Relaxed structures from a DFT study of an adlayer of atomic Cl on Rh(111)

They can include metastable forms and reference structures, such as a clean host or a free molecule. Learned potentials proposed many of the starting structures, and made any amorphous part.

A slab (ClRh64), relaxed in rev-vdW-DF2 with the first 32 atoms held:
65
Lattice="10.7803 0 0 -5.3901 9.336 0 0 0 22.5" pbc="T T F"
Rh 0 1.556 6
Rh 2.695 1.556 6
Rh 5.39 1.556 6
Rh 8.085 1.556 6
Rh -1.347 3.89 6
Rh 1.347 3.89 6
Rh 4.043 3.89 6
Rh 6.738 3.89 6
Rh -2.695 6.224 6
Rh 0 6.224 6
Rh 2.695 6.224 6
Rh 5.39 6.224 6
Rh -4.043 8.558 6
Rh -1.348 8.558 6
Rh 1.348 8.558 6
Rh 4.043 8.558 6
Rh 1.347 0.778 8.2
Rh 4.043 0.778 8.2
Rh 6.738 0.778 8.2
Rh 9.433 0.778 8.2
Rh 0 3.112 8.2
Rh 2.695 3.112 8.2
Rh 5.39 3.112 8.2
Rh 8.085 3.112 8.2
Rh -1.347 5.446 8.2
Rh 1.347 5.446 8.2
Rh 4.043 5.446 8.2
Rh 6.738 5.446 8.2
Rh -2.695 7.78 8.2
Rh 0 7.78 8.2
Rh 2.695 7.78 8.2
Rh 5.39 7.78 8.2
Rh -0.006 0.013 10.379
Rh 2.692 0.013 10.376
Rh 5.385 0.003 10.362
Rh 8.08 0.002 10.363
Rh -1.344 2.329 10.377
Rh 1.342 2.337 10.358
Rh 4.031 2.33 10.375
Rh 6.732 2.336 10.365
Rh -2.692 4.666 10.356
Rh 0.006 4.667 10.378
Rh 2.681 4.667 10.379
Rh 5.38 4.668 10.358
Rh -4.048 7.011 10.358
Rh -1.352 7.006 10.365
Rh 1.342 7.004 10.364
Rh 4.034 7.007 10.362
Rh 5.394 1.558 12.53
Rh 8.067 1.558 12.53
Rh -1.387 3.914 12.522
Rh 4.066 3.91 12.518
Rh 6.731 3.898 12.524
Rh -2.704 6.229 12.524
Rh -0.009 6.242 12.53
Rh 2.69 6.24 12.529
Rh 5.385 6.229 12.523
Rh -4.047 8.529 12.519
Rh -1.346 8.556 12.531
Rh 1.341 8.564 12.53
Rh 4.027 8.556 12.529
Rh 2.709 1.548 12.582
Rh -0.029 1.552 12.578
Rh 1.338 3.917 12.577
Cl 1.353 2.333 14.434

A slab (ClRh64), relaxed in rev-vdW-DF2 with the first 32 atoms held:
65
Lattice="10.7803 0 0 -5.3901 9.336 0 0 0 22.5" pbc="T T F"
Rh 0 1.556 6
Rh 2.695 1.556 6
Rh 5.39 1.556 6
Rh 8.085 1.556 6
Rh -1.347 3.89 6
Rh 1.347 3.89 6
Rh 4.043 3.89 6
Rh 6.738 3.89 6
Rh -2.695 6.224 6
Rh 0 6.224 6
Rh 2.695 6.224 6
Rh 5.39 6.224 6
Rh -4.043 8.558 6
Rh -1.348 8.558 6
Rh 1.348 8.558 6
Rh 4.043 8.558 6
Rh 1.347 0.778 8.2
Rh 4.043 0.778 8.2
Rh 6.738 0.778 8.2
Rh 9.433 0.778 8.2
Rh 0 3.112 8.2
Rh 2.695 3.112 8.2
Rh 5.39 3.112 8.2
Rh 8.085 3.112 8.2
Rh -1.347 5.446 8.2
Rh 1.347 5.446 8.2
Rh 4.043 5.446 8.2
Rh 6.738 5.446 8.2
Rh -2.695 7.78 8.2
Rh 0 7.78 8.2
Rh 2.695 7.78 8.2
Rh 5.39 7.78 8.2
Rh 5.385 0.003 10.357
Rh 10.774 0.002 10.365
Rh 1.351 2.332 10.356
Rh 4.048 2.333 10.378
Rh 6.723 2.333 10.379
Rh 9.422 2.334 10.358
Rh -0.005 4.677 10.358
Rh 2.69 4.672 10.365
Rh 5.385 4.671 10.364
Rh 8.077 4.673 10.362
Rh -1.354 7.015 10.379
Rh 1.344 7.015 10.376
Rh 4.037 7.005 10.363
Rh 6.732 7.005 10.364
Rh -2.691 9.331 10.378
Rh 2.682 9.332 10.376
Rh -0.008 1.562 12.525
Rh 2.655 1.579 12.522
Rh 8.108 1.575 12.52
Rh -1.354 3.894 12.523
Rh 1.338 3.894 12.525
Rh 4.032 3.906 12.53
Rh 6.731 3.905 12.53
Rh -2.711 6.222 12.53
Rh -0.005 6.195 12.52
Rh 2.696 6.221 12.531
Rh 5.382 6.229 12.531
Rh -4.062 8.559 12.53
Rh 4.046 8.558 12.531
Rh 5.38 1.583 12.579
Rh -1.376 8.554 12.579
Rh 1.361 8.55 12.582
Cl 0.006 9.333 14.432

A slab (Cl8Rh64), relaxed in rev-vdW-DF2 with the first 32 atoms held:
72
Lattice="10.7803 0 0 -5.3901 9.336 0 0 0 22.5" pbc="T T F"
Rh 0 1.556 6
Rh 2.695 1.556 6
Rh 5.39 1.556 6
Rh 8.085 1.556 6
Rh -1.347 3.89 6
Rh 1.347 3.89 6
Rh 4.043 3.89 6
Rh 6.738 3.89 6
Rh -2.695 6.224 6
Rh 0 6.224 6
Rh 2.695 6.224 6
Rh 5.39 6.224 6
Rh -4.043 8.558 6
Rh -1.348 8.558 6
Rh 1.348 8.558 6
Rh 4.043 8.558 6
Rh 1.347 0.778 8.2
Rh 4.043 0.778 8.2
Rh 6.738 0.778 8.2
Rh 9.433 0.778 8.2
Rh 0 3.112 8.2
Rh 2.695 3.112 8.2
Rh 5.39 3.112 8.2
Rh 8.085 3.112 8.2
Rh -1.347 5.446 8.2
Rh 1.347 5.446 8.2
Rh 4.043 5.446 8.2
Rh 6.738 5.446 8.2
Rh -2.695 7.78 8.2
Rh 0 7.78 8.2
Rh 2.695 7.78 8.2
Rh 5.39 7.78 8.2
Rh 2.685 0 10.37
Rh 8.08 0.009 10.371
Rh 10.76 0.012 10.399
Rh 1.351 2.332 10.376
Rh 4.037 2.343 10.371
Rh 6.718 2.346 10.399
Rh 9.423 2.334 10.371
Rh -2.691 4.666 10.376
Rh -0.005 4.677 10.371
Rh 2.675 4.68 10.399
Rh 5.38 4.668 10.371
Rh -4.048 7.011 10.371
Rh -1.368 7.014 10.399
Rh 1.337 7.002 10.371
Rh 4.046 7 10.376
Rh 0.004 9.334 10.376
Rh 2.682 1.564 12.518
Rh -1.361 3.898 12.518
Rh 5.377 6.231 12.518
Rh 1.334 8.566 12.518
Rh -0.017 1.538 12.553
Rh 5.397 1.579 12.553
Rh 8.049 1.577 12.567
Rh 1.355 3.913 12.553
Rh 4.007 3.911 12.567
Rh 6.721 3.872 12.553
Rh -2.688 6.247 12.553
Rh -0.036 6.245 12.567
Rh 2.678 6.206 12.553
Rh -1.364 8.54 12.553
Rh -4.078 8.579 12.566
Rh 4.05 8.581 12.553
Cl 3.988 0.808 14.386
Cl -0.053 3.144 14.386
Cl 6.684 5.478 14.386
Cl 2.64 7.81 14.386
Cl 7.496 1.897 14.768
Cl 3.443 4.235 14.765
Cl -0.59 6.564 14.768
Cl -4.651 8.909 14.762

A slab (Cl8Rh64), relaxed in rev-vdW-DF2 with the first 32 atoms held:
72
Lattice="10.7803 0 0 -5.3901 9.336 0 0 0 22.5" pbc="T T F"
Rh 0 1.556 6
Rh 2.695 1.556 6
Rh 5.39 1.556 6
Rh 8.085 1.556 6
Rh -1.347 3.89 6
Rh 1.347 3.89 6
Rh 4.043 3.89 6
Rh 6.738 3.89 6
Rh -2.695 6.224 6
Rh 0 6.224 6
Rh 2.695 6.224 6
Rh 5.39 6.224 6
Rh -4.043 8.558 6
Rh -1.348 8.558 6
Rh 1.348 8.558 6
Rh 4.043 8.558 6
Rh 1.347 0.778 8.2
Rh 4.043 0.778 8.2
Rh 6.738 0.778 8.2
Rh 9.433 0.778 8.2
Rh 0 3.112 8.2
Rh 2.695 3.112 8.2
Rh 5.39 3.112 8.2
Rh 8.085 3.112 8.2
Rh -1.347 5.446 8.2
Rh 1.347 5.446 8.2
Rh 4.043 5.446 8.2
Rh 6.738 5.446 8.2
Rh -2.695 7.78 8.2
Rh 0 7.78 8.2
Rh 2.695 7.78 8.2
Rh 5.39 7.78 8.2
Rh 2.686 0.002 10.371
Rh 10.774 0.007 10.371
Rh 1.358 2.328 10.385
Rh 4.053 2.328 10.385
Rh 6.732 2.341 10.371
Rh 9.424 2.336 10.37
Rh -2.684 4.662 10.385
Rh 0.011 4.662 10.385
Rh 2.689 4.675 10.371
Rh 5.381 4.67 10.37
Rh -4.032 6.996 10.385
Rh -1.354 7.009 10.371
Rh 1.338 7.004 10.37
Rh 4.053 6.996 10.385
Rh 0.011 9.33 10.385
Rh 2.706 9.33 10.385
Rh 2.696 1.524 12.545
Rh -0.027 1.572 12.544
Rh 5.419 1.571 12.546
Rh 8.058 1.571 12.544
Rh -1.346 3.858 12.545
Rh 1.376 3.905 12.546
Rh 4.016 3.904 12.544
Rh 6.711 3.906 12.544
Rh -2.666 6.239 12.546
Rh -0.027 6.239 12.545
Rh 2.669 6.24 12.544
Rh 5.391 6.192 12.545
Rh 1.349 8.526 12.545
Rh -4.069 8.573 12.545
Rh -1.374 8.574 12.544
Rh 4.072 8.573 12.546
Cl 3.406 0.394 14.54
Cl 6.754 1.523 14.541
Cl -0.637 2.728 14.54
Cl 2.711 3.857 14.541
Cl 6.101 5.062 14.54
Cl -1.331 6.191 14.541
Cl 2.059 7.396 14.54
Cl 5.406 8.524 14.541

A slab (Cl8Rh64), relaxed in rev-vdW-DF2 with the first 32 atoms held:
72
Lattice="10.7803 0 0 -5.3901 9.336 0 0 0 22.5" pbc="T T F"
Rh 0 1.556 6
Rh 2.695 1.556 6
Rh 5.39 1.556 6
Rh 8.085 1.556 6
Rh -1.347 3.89 6
Rh 1.347 3.89 6
Rh 4.043 3.89 6
Rh 6.738 3.89 6
Rh -2.695 6.224 6
Rh 0 6.224 6
Rh 2.695 6.224 6
Rh 5.39 6.224 6
Rh -4.043 8.558 6
Rh -1.348 8.558 6
Rh 1.348 8.558 6
Rh 4.043 8.558 6
Rh 1.347 0.778 8.2
Rh 4.043 0.778 8.2
Rh 6.738 0.778 8.2
Rh 9.433 0.778 8.2
Rh 0 3.112 8.2
Rh 2.695 3.112 8.2
Rh 5.39 3.112 8.2
Rh 8.085 3.112 8.2
Rh -1.347 5.446 8.2
Rh 1.347 5.446 8.2
Rh 4.043 5.446 8.2
Rh 6.738 5.446 8.2
Rh -2.695 7.78 8.2
Rh 0 7.78 8.2
Rh 2.695 7.78 8.2
Rh 5.39 7.78 8.2
Rh -0.005 0.009 10.37
Rh 2.675 0.011 10.399
Rh 5.38 0 10.37
Rh 1.338 2.334 10.37
Rh 4.047 2.332 10.375
Rh 6.733 2.343 10.37
Rh 9.413 2.346 10.398
Rh 0.004 4.666 10.376
Rh 2.69 4.677 10.37
Rh 5.37 4.679 10.399
Rh 8.075 4.668 10.371
Rh -4.038 7 10.375
Rh -1.352 7.011 10.371
Rh 1.328 7.014 10.398
Rh 4.033 7.002 10.37
Rh 2.699 9.334 10.375
Rh 5.378 1.563 12.518
Rh 1.335 3.897 12.518
Rh -2.708 6.231 12.518
Rh 4.03 8.565 12.518
Rh 2.679 1.538 12.552
Rh -0.035 1.576 12.566
Rh 8.092 1.579 12.552
Rh -1.364 3.872 12.553
Rh 4.05 3.913 12.552
Rh 6.702 3.91 12.566
Rh 0.008 6.247 12.553
Rh 2.66 6.244 12.566
Rh 5.374 6.206 12.552
Rh 1.332 8.54 12.552
Rh -4.036 8.581 12.552
Rh -1.383 8.579 12.566
Cl 6.686 0.807 14.386
Cl 2.646 3.14 14.385
Cl -1.4 5.477 14.385
Cl 5.338 7.81 14.386
Cl -0.595 1.905 14.764
Cl 6.153 4.229 14.767
Cl 2.097 6.564 14.764
Cl -1.933 8.894 14.767

A slab (Cl8Rh64), relaxed in rev-vdW-DF2 with the first 32 atoms held:
72
Lattice="10.7803 0 0 -5.3901 9.336 0 0 0 22.5" pbc="T T F"
Rh 0 1.556 6
Rh 2.695 1.556 6
Rh 5.39 1.556 6
Rh 8.085 1.556 6
Rh -1.347 3.89 6
Rh 1.347 3.89 6
Rh 4.043 3.89 6
Rh 6.738 3.89 6
Rh -2.695 6.224 6
Rh 0 6.224 6
Rh 2.695 6.224 6
Rh 5.39 6.224 6
Rh -4.043 8.558 6
Rh -1.348 8.558 6
Rh 1.348 8.558 6
Rh 4.043 8.558 6
Rh 1.347 0.778 8.2
Rh 4.043 0.778 8.2
Rh 6.738 0.778 8.2
Rh 9.433 0.778 8.2
Rh 0 3.112 8.2
Rh 2.695 3.112 8.2
Rh 5.39 3.112 8.2
Rh 8.085 3.112 8.2
Rh -1.347 5.446 8.2
Rh 1.347 5.446 8.2
Rh 4.043 5.446 8.2
Rh 6.738 5.446 8.2
Rh -2.695 7.78 8.2
Rh 0 7.78 8.2
Rh 2.695 7.78 8.2
Rh 5.39 7.78 8.2
Rh 2.69 4.672 10.339
Rh 0.001 0.008 10.39
Rh 2.682 0.009 10.355
Rh 5.385 0.001 10.39
Rh 8.088 0.002 10.378
Rh 1.342 2.336 10.395
Rh 4.052 2.342 10.36
Rh 6.737 2.34 10.404
Rh 9.426 2.335 10.427
Rh -0.004 4.659 10.361
Rh 5.39 4.678 10.398
Rh 8.079 4.668 10.4
Rh -1.346 7.004 10.355
Rh 1.336 7.01 10.413
Rh 4.031 7.006 10.361
Rh 6.733 6.999 10.351
Rh 2.698 1.572 12.546
Rh 5.362 1.585 12.543
Rh 1.357 3.883 12.525
Rh 4.037 3.915 12.531
Rh -2.72 6.217 12.514
Rh 2.668 6.223 12.536
Rh -1.328 8.544 12.526
Rh 4.038 8.547 12.541
Rh -4.045 8.587 12.518
Rh 0.011 1.559 12.581
Rh 8.086 1.55 12.572
Rh -1.343 3.888 12.568
Rh 6.732 3.907 12.584
Rh 0.006 6.222 12.557
Rh 5.366 6.231 12.553
Rh 1.344 8.549 12.572
Cl 2.691 4.694 14.428
Cl -2.693 7.792 14.378
Cl 7.34 0.407 14.537
Cl 4.02 1.536 14.524
Cl -0.724 5.096 14.527
Cl 4.751 7.44 14.523
Cl 0.163 1.614 14.843
Cl 6.6 4.102 14.839

A slab (Cl9Rh64), relaxed in rev-vdW-DF2 with the first 32 atoms held:
73
Lattice="10.7803 0 0 -5.3901 9.336 0 0 0 22.5" pbc="T T F"
Rh 0 1.556 6
Rh 2.695 1.556 6
Rh 5.39 1.556 6
Rh 8.085 1.556 6
Rh -1.347 3.89 6
Rh 1.347 3.89 6
Rh 4.043 3.89 6
Rh 6.738 3.89 6
Rh -2.695 6.224 6
Rh 0 6.224 6
Rh 2.695 6.224 6
Rh 5.39 6.224 6
Rh -4.043 8.558 6
Rh -1.348 8.558 6
Rh 1.348 8.558 6
Rh 4.043 8.558 6
Rh 1.347 0.778 8.2
Rh 4.043 0.778 8.2
Rh 6.738 0.778 8.2
Rh 9.433 0.778 8.2
Rh 0 3.112 8.2
Rh 2.695 3.112 8.2
Rh 5.39 3.112 8.2
Rh 8.085 3.112 8.2
Rh -1.347 5.446 8.2
Rh 1.347 5.446 8.2
Rh 4.043 5.446 8.2
Rh 6.738 5.446 8.2
Rh -2.695 7.78 8.2
Rh 0 7.78 8.2
Rh 2.695 7.78 8.2
Rh 5.39 7.78 8.2
Rh 2.694 4.669 10.341
Rh -0.001 0.001 10.376
Rh 2.692 0.007 10.359
Rh 5.386 -0.001 10.38
Rh 8.083 0.002 10.397
Rh 1.353 2.335 10.387
Rh 4.035 2.331 10.388
Rh 6.739 2.333 10.398
Rh 9.43 2.335 10.397
Rh -2.696 4.671 10.38
Rh 0.001 4.678 10.385
Rh 5.389 4.677 10.388
Rh -1.347 7.002 10.361
Rh 1.34 6.996 10.385
Rh 4.044 6.997 10.387
Rh 6.73 7.002 10.359
Rh -0.012 1.56 12.532
Rh 5.398 1.558 12.536
Rh -1.35 3.884 12.529
Rh 1.353 3.897 12.53
Rh 4.031 3.897 12.523
Rh 6.739 3.882 12.536
Rh -2.697 6.213 12.514
Rh 2.692 6.215 12.529
Rh -4.058 8.566 12.506
Rh -1.339 8.565 12.514
Rh 1.352 8.563 12.529
Rh 4.033 8.566 12.533
Rh 8.084 1.557 12.586
Rh 0.023 6.211 12.643
Rh 2.691 1.586 12.658
Rh 5.362 6.212 12.658
Cl 2.692 4.668 14.439
Cl -2.704 7.783 14.376
Cl 1.016 1.532 14.598
Cl 4.382 1.534 14.605
Cl -0.883 4.776 14.605
Cl 6.249 4.774 14.605
Cl 0.806 7.702 14.601
Cl 4.569 7.69 14.599
Cl 8.074 1.562 14.854

A slab (Cl9Rh64), relaxed in rev-vdW-DF2 with the first 32 atoms held:
73
Lattice="10.7803 0 0 -5.3901 9.336 0 0 0 22.5" pbc="T T F"
Rh 0 1.556 6
Rh 2.695 1.556 6
Rh 5.39 1.556 6
Rh 8.085 1.556 6
Rh -1.347 3.89 6
Rh 1.347 3.89 6
Rh 4.043 3.89 6
Rh 6.738 3.89 6
Rh -2.695 6.224 6
Rh 0 6.224 6
Rh 2.695 6.224 6
Rh 5.39 6.224 6
Rh -4.043 8.558 6
Rh -1.348 8.558 6
Rh 1.348 8.558 6
Rh 4.043 8.558 6
Rh 1.347 0.778 8.2
Rh 4.043 0.778 8.2
Rh 6.738 0.778 8.2
Rh 9.433 0.778 8.2
Rh 0 3.112 8.2
Rh 2.695 3.112 8.2
Rh 5.39 3.112 8.2
Rh 8.085 3.112 8.2
Rh -1.347 5.446 8.2
Rh 1.347 5.446 8.2
Rh 4.043 5.446 8.2
Rh 6.738 5.446 8.2
Rh -2.695 7.78 8.2
Rh 0 7.78 8.2
Rh 2.695 7.78 8.2
Rh 5.39 7.78 8.2
Rh 1.347 7.003 10.342
Rh 1.346 2.339 10.354
Rh 4.039 2.338 10.388
Rh 6.735 2.337 10.399
Rh 9.43 2.336 10.374
Rh -0.007 4.675 10.366
Rh 2.69 4.665 10.391
Rh 5.388 4.665 10.406
Rh 8.078 4.67 10.397
Rh -1.348 7.016 10.385
Rh 4.041 7.009 10.39
Rh 6.734 7.005 10.382
Rh -2.694 9.335 10.364
Rh -0.008 9.332 10.389
Rh 2.697 9.331 10.388
Rh 5.384 9.335 10.36
Rh -0.009 1.562 12.502
Rh 2.703 1.574 12.519
Rh 5.391 1.568 12.531
Rh 8.077 1.566 12.53
Rh -1.357 3.902 12.538
Rh -2.696 6.219 12.529
Rh 0.008 6.231 12.525
Rh 2.683 6.216 12.529
Rh 5.39 6.211 12.536
Rh -4.041 8.55 12.52
Rh 1.347 8.547 12.53
Rh 1.327 3.911 12.58
Rh 4.023 3.891 12.56
Rh 6.743 3.89 12.589
Rh -1.319 8.546 12.658
Rh 4.016 8.547 12.662
Cl 1.384 0.809 14.38
Cl 1.395 6.988 14.438
Cl -0.155 3.866 14.542
Cl 4.906 0.68 14.602
Cl 8.649 0.697 14.59
Cl -2.186 7.12 14.597
Cl 4.968 7.157 14.595
Cl 3.373 3.906 14.743
Cl 6.889 3.898 14.85

A slab (Cl9Rh64), relaxed in rev-vdW-DF2 with the first 32 atoms held:
73
Lattice="10.7803 0 0 -5.3901 9.336 0 0 0 22.5" pbc="T T F"
Rh 0 1.556 6
Rh 2.695 1.556 6
Rh 5.39 1.556 6
Rh 8.085 1.556 6
Rh -1.347 3.89 6
Rh 1.347 3.89 6
Rh 4.043 3.89 6
Rh 6.738 3.89 6
Rh -2.695 6.224 6
Rh 0 6.224 6
Rh 2.695 6.224 6
Rh 5.39 6.224 6
Rh -4.043 8.558 6
Rh -1.348 8.558 6
Rh 1.348 8.558 6
Rh 4.043 8.558 6
Rh 1.347 0.778 8.2
Rh 4.043 0.778 8.2
Rh 6.738 0.778 8.2
Rh 9.433 0.778 8.2
Rh 0 3.112 8.2
Rh 2.695 3.112 8.2
Rh 5.39 3.112 8.2
Rh 8.085 3.112 8.2
Rh -1.347 5.446 8.2
Rh 1.347 5.446 8.2
Rh 4.043 5.446 8.2
Rh 6.738 5.446 8.2
Rh -2.695 7.78 8.2
Rh 0 7.78 8.2
Rh 2.695 7.78 8.2
Rh 5.39 7.78 8.2
Rh -2.695 4.669 10.342
Rh 2.693 0.004 10.399
Rh 5.388 0.002 10.374
Rh 8.084 0.005 10.354
Rh 10.777 0.004 10.388
Rh 1.346 2.331 10.406
Rh 4.036 2.336 10.398
Rh 6.731 2.341 10.365
Rh 9.428 2.331 10.391
Rh -0.002 4.675 10.39
Rh 2.692 4.671 10.383
Rh 5.39 4.682 10.385
Rh -1.345 6.997 10.388
Rh 1.342 7.001 10.36
Rh 4.044 7 10.364
Rh 6.73 6.998 10.389
Rh 5.382 1.568 12.539
Rh -1.36 3.882 12.529
Rh 1.348 3.876 12.536
Rh 4.042 3.885 12.529
Rh 6.747 3.897 12.525
Rh -2.695 6.213 12.53
Rh 2.697 6.215 12.52
Rh -4.041 8.57 12.531
Rh -1.355 8.568 12.53
Rh 1.339 8.563 12.502
Rh 4.051 8.576 12.519
Rh -0.02 1.557 12.561
Rh 2.701 1.556 12.589
Rh 8.065 1.577 12.576
Rh -0.026 6.212 12.662
Rh 5.419 6.212 12.657
Cl -2.644 4.651 14.438
Cl 2.736 7.811 14.38
Cl 6.594 1.53 14.539
Cl 0.931 4.824 14.595
Cl 4.555 4.785 14.597
Cl -0.779 7.697 14.589
Cl 6.261 7.68 14.603
Cl -0.647 1.572 14.75
Cl 2.862 1.564 14.849

A slab (Cl9Rh64), relaxed in rev-vdW-DF2 with the first 32 atoms held:
73
Lattice="10.7803 0 0 -5.3901 9.336 0 0 0 22.5" pbc="T T F"
Rh 0 1.556 6
Rh 2.695 1.556 6
Rh 5.39 1.556 6
Rh 8.085 1.556 6
Rh -1.347 3.89 6
Rh 1.347 3.89 6
Rh 4.043 3.89 6
Rh 6.738 3.89 6
Rh -2.695 6.224 6
Rh 0 6.224 6
Rh 2.695 6.224 6
Rh 5.39 6.224 6
Rh -4.043 8.558 6
Rh -1.348 8.558 6
Rh 1.348 8.558 6
Rh 4.043 8.558 6
Rh 1.347 0.778 8.2
Rh 4.043 0.778 8.2
Rh 6.738 0.778 8.2
Rh 9.433 0.778 8.2
Rh 0 3.112 8.2
Rh 2.695 3.112 8.2
Rh 5.39 3.112 8.2
Rh 8.085 3.112 8.2
Rh -1.347 5.446 8.2
Rh 1.347 5.446 8.2
Rh 4.043 5.446 8.2
Rh 6.738 5.446 8.2
Rh -2.695 7.78 8.2
Rh 0 7.78 8.2
Rh 2.695 7.78 8.2
Rh 5.39 7.78 8.2
Rh 10.778 0.002 10.341
Rh 2.694 0.014 10.388
Rh 5.391 0.003 10.382
Rh 8.087 0.008 10.389
Rh 1.35 2.332 10.391
Rh 4.034 2.332 10.362
Rh 6.737 2.334 10.361
Rh 9.424 2.328 10.388
Rh -0.002 4.672 10.399
Rh 2.694 4.674 10.384
Rh 5.385 4.674 10.354
Rh 8.083 4.668 10.377
Rh -4.038 7.009 10.365
Rh -1.343 7.003 10.399
Rh 1.348 7 10.406
Rh 4.044 7.003 10.391
Rh -0.005 1.544 12.532
Rh 5.382 1.547 12.518
Rh -1.345 3.896 12.526
Rh 1.34 3.909 12.534
Rh 4.028 3.911 12.512
Rh 6.741 3.894 12.508
Rh -2.691 6.236 12.543
Rh 1.346 8.547 12.531
Rh 4.05 8.547 12.534
Rh -4.059 8.566 12.521
Rh -1.349 8.551 12.535
Rh -0.01 6.227 12.591
Rh 2.713 6.224 12.562
Rh 5.406 6.243 12.569
Rh 2.661 1.548 12.673
Rh 8.105 1.543 12.652
Cl 5.329 3.145 14.378
Cl 5.33 9.318 14.44
Cl 6.859 6.197 14.536
Cl 3.508 0.113 14.597
Cl 7.136 0.171 14.591
Cl 1.806 2.991 14.598
Cl 8.85 3.052 14.595
Cl -0.212 6.236 14.848
Cl 3.284 6.25 14.764

A slab (Cl11Rh64), relaxed in rev-vdW-DF2 with the first 32 atoms held:
75
Lattice="10.7803 0 0 -5.3901 9.336 0 0 0 22.5" pbc="T T F"
Rh 0 1.556 6
Rh 2.695 1.556 6
Rh 5.39 1.556 6
Rh 8.085 1.556 6
Rh -1.347 3.89 6
Rh 1.347 3.89 6
Rh 4.043 3.89 6
Rh 6.738 3.89 6
Rh -2.695 6.224 6
Rh 0 6.224 6
Rh 2.695 6.224 6
Rh 5.39 6.224 6
Rh -4.043 8.558 6
Rh -1.348 8.558 6
Rh 1.348 8.558 6
Rh 4.043 8.558 6
Rh 1.347 0.778 8.2
Rh 4.043 0.778 8.2
Rh 6.738 0.778 8.2
Rh 9.433 0.778 8.2
Rh 0 3.112 8.2
Rh 2.695 3.112 8.2
Rh 5.39 3.112 8.2
Rh 8.085 3.112 8.2
Rh -1.347 5.446 8.2
Rh 1.347 5.446 8.2
Rh 4.043 5.446 8.2
Rh 6.738 5.446 8.2
Rh -2.695 7.78 8.2
Rh 0 7.78 8.2
Rh 2.695 7.78 8.2
Rh 5.39 7.78 8.2
Rh 5.387 0.002 10.412
Rh 10.777 0.001 10.411
Rh 1.34 2.338 10.378
Rh 4.043 2.338 10.382
Rh 6.734 2.329 10.362
Rh 9.428 2.329 10.364
Rh 0.002 4.675 10.364
Rh 2.693 4.67 10.411
Rh 5.383 4.674 10.365
Rh 8.083 4.669 10.383
Rh -1.345 7.008 10.362
Rh 1.351 7.008 10.387
Rh 4.031 7.009 10.384
Rh 6.729 7.005 10.365
Rh -2.699 9.334 10.382
Rh 2.692 9.33 10.387
Rh -1.396 3.918 12.502
Rh 6.779 3.917 12.514
Rh -2.698 6.175 12.514
Rh -0.013 1.554 12.563
Rh 2.696 1.556 12.601
Rh 5.399 1.556 12.562
Rh 8.084 1.574 12.6
Rh 1.343 3.902 12.562
Rh 4.039 3.905 12.554
Rh -0.016 6.216 12.6
Rh 2.692 6.2 12.571
Rh 5.405 6.215 12.598
Rh -4.058 8.554 12.554
Rh -1.343 8.55 12.562
Rh 1.316 8.576 12.566
Rh 4.062 8.572 12.571
Cl -0.176 3.214 14.363
Cl 5.56 3.215 14.371
Cl -2.699 7.582 14.371
Cl 2.692 7.782 14.397
Cl 0.025 0.016 14.476
Cl 5.362 0.017 14.479
Cl 2.694 4.639 14.476
Cl 2.692 1.558 14.9
Cl 8.082 1.604 14.905
Cl -0.043 6.202 14.905
Cl 5.425 6.204 14.904

A slab (Cl11Rh64), relaxed in rev-vdW-DF2 with the first 32 atoms held:
75
Lattice="10.7803 0 0 -5.3901 9.336 0 0 0 22.5" pbc="T T F"
Rh 0 1.556 6
Rh 2.695 1.556 6
Rh 5.39 1.556 6
Rh 8.085 1.556 6
Rh -1.347 3.89 6
Rh 1.347 3.89 6
Rh 4.043 3.89 6
Rh 6.738 3.89 6
Rh -2.695 6.224 6
Rh 0 6.224 6
Rh 2.695 6.224 6
Rh 5.39 6.224 6
Rh -4.043 8.558 6
Rh -1.348 8.558 6
Rh 1.348 8.558 6
Rh 4.043 8.558 6
Rh 1.347 0.778 8.2
Rh 4.043 0.778 8.2
Rh 6.738 0.778 8.2
Rh 9.433 0.778 8.2
Rh 0 3.112 8.2
Rh 2.695 3.112 8.2
Rh 5.39 3.112 8.2
Rh 8.085 3.112 8.2
Rh -1.347 5.446 8.2
Rh 1.347 5.446 8.2
Rh 4.043 5.446 8.2
Rh 6.738 5.446 8.2
Rh -2.695 7.78 8.2
Rh 0 7.78 8.2
Rh 2.695 7.78 8.2
Rh 5.39 7.78 8.2
Rh 5.392 0.003 10.377
Rh 8.079 0.004 10.373
Rh 1.347 2.339 10.378
Rh 4.059 2.348 10.377
Rh 6.735 2.329 10.387
Rh 9.411 2.346 10.38
Rh -2.692 4.672 10.387
Rh -0.006 4.672 10.373
Rh 2.695 4.673 10.376
Rh 5.383 4.672 10.386
Rh -1.349 6.999 10.377
Rh 1.343 7.004 10.413
Rh 4.038 6.999 10.376
Rh 6.733 6.981 10.377
Rh -2.693 9.335 10.379
Rh 5.385 9.334 10.378
Rh 0.029 1.539 12.515
Rh 2.66 1.538 12.522
Rh -4.045 8.598 12.522
Rh 5.346 1.58 12.551
Rh 8.117 1.575 12.556
Rh -1.348 3.852 12.556
Rh 1.348 3.871 12.6
Rh 4.04 3.854 12.553
Rh 6.736 3.891 12.609
Rh 0.009 6.231 12.565
Rh 2.679 6.233 12.558
Rh 5.419 6.244 12.553
Rh -2.738 6.25 12.551
Rh 1.347 8.546 12.565
Rh -1.364 8.567 12.598
Rh 4.059 8.567 12.6
Cl 6.735 0.817 14.381
Cl -1.113 2.198 14.438
Cl 3.8 2.195 14.443
Cl -1.383 5.429 14.381
Cl 4.073 5.428 14.386
Cl -4.044 7.281 14.443
Cl 1.345 7.003 14.471
Cl 1.344 3.898 14.903
Cl 6.736 3.891 14.912
Cl -1.342 8.555 14.901
Cl 4.034 8.557 14.903
